Relaxed structures: Pm-3m PrMg(110) on Im-3m Fe(110)

1 cell of PrMg(110) on 4 of Fe(110), with [001] along [1-10]; the film is strained by +3.3% and +3.3% in the plane and −2.0% along its normal. The learned potential PET-MAD placed the film on the substrate, for up to three pairs of terminations. DFT then relaxed up to 6 Å on each side of the interface, with the rest of the substrate held and the rest of the film rigid, and the same atoms of each slab alone.

The interface (24 Fe, 5 Mg and 5 Pr atoms), relaxed in r2SCAN+rVV10:
34
Lattice="-3.2966 2.3311 0 -3.2966 -4.6621 0 0 0 38.4" pbc="T T F"
Fe -2.473 -3.497 7.423
Fe -3.297 -1.166 7.423
Fe -0.824 -1.166 7.423
Fe -1.648 1.165 7.423
Fe -4.121 -2.331 9.442
Fe -1.648 -2.331 9.442
Fe -2.473 0 9.442
Fe 0 0 9.442
Fe -2.473 -3.497 11.461
Fe -3.297 -1.166 11.461
Fe -0.824 -1.166 11.461
Fe -1.648 1.166 11.461
Fe -4.117 -2.326 13.481
Fe -1.649 -2.331 13.477
Fe -2.476 -0.005 13.481
Fe 0 0 13.479
Fe -2.454 -3.471 15.489
Fe -3.297 -1.166 15.528
Fe -0.842 -1.191 15.489
Fe -1.649 1.165 15.485
Fe 0 -0.001 17.36
Fe -4.142 -2.361 17.549
Fe -2.451 0.03 17.548
Fe -1.649 -2.332 17.648
Mg -3.297 -1.163 19.904
Pr -3.296 -4.657 19.998
Mg -4.927 -3.466 22.733
Pr -1.632 -2.304 22.712
Pr -3.283 -4.638 25.445
Mg -3.283 -1.141 25.445
Mg -4.923 -3.466 28.222
Pr -1.628 -2.3 28.205
Pr -3.28 -4.637 30.867
Mg -3.279 -1.138 30.898

The strained slab of Pm-3m PrMg(110) alone (5 Mg and 5 Pr atoms), relaxed in r2SCAN+rVV10:
10
Lattice="-3.2966 2.3311 0 -3.2966 -4.6621 0 0 0 24" pbc="T T F"
Mg -3.28 -1.135 6.505
Pr -3.28 -4.632 6.706
Pr -1.632 -2.301 9.216
Mg -4.929 -3.466 9.315
Pr -3.281 -4.632 11.998
Mg -3.281 -1.136 11.998
Mg -4.921 -3.461 14.776
Pr -1.626 -2.295 14.758
Pr -3.279 -4.632 17.421
Mg -3.277 -1.132 17.452
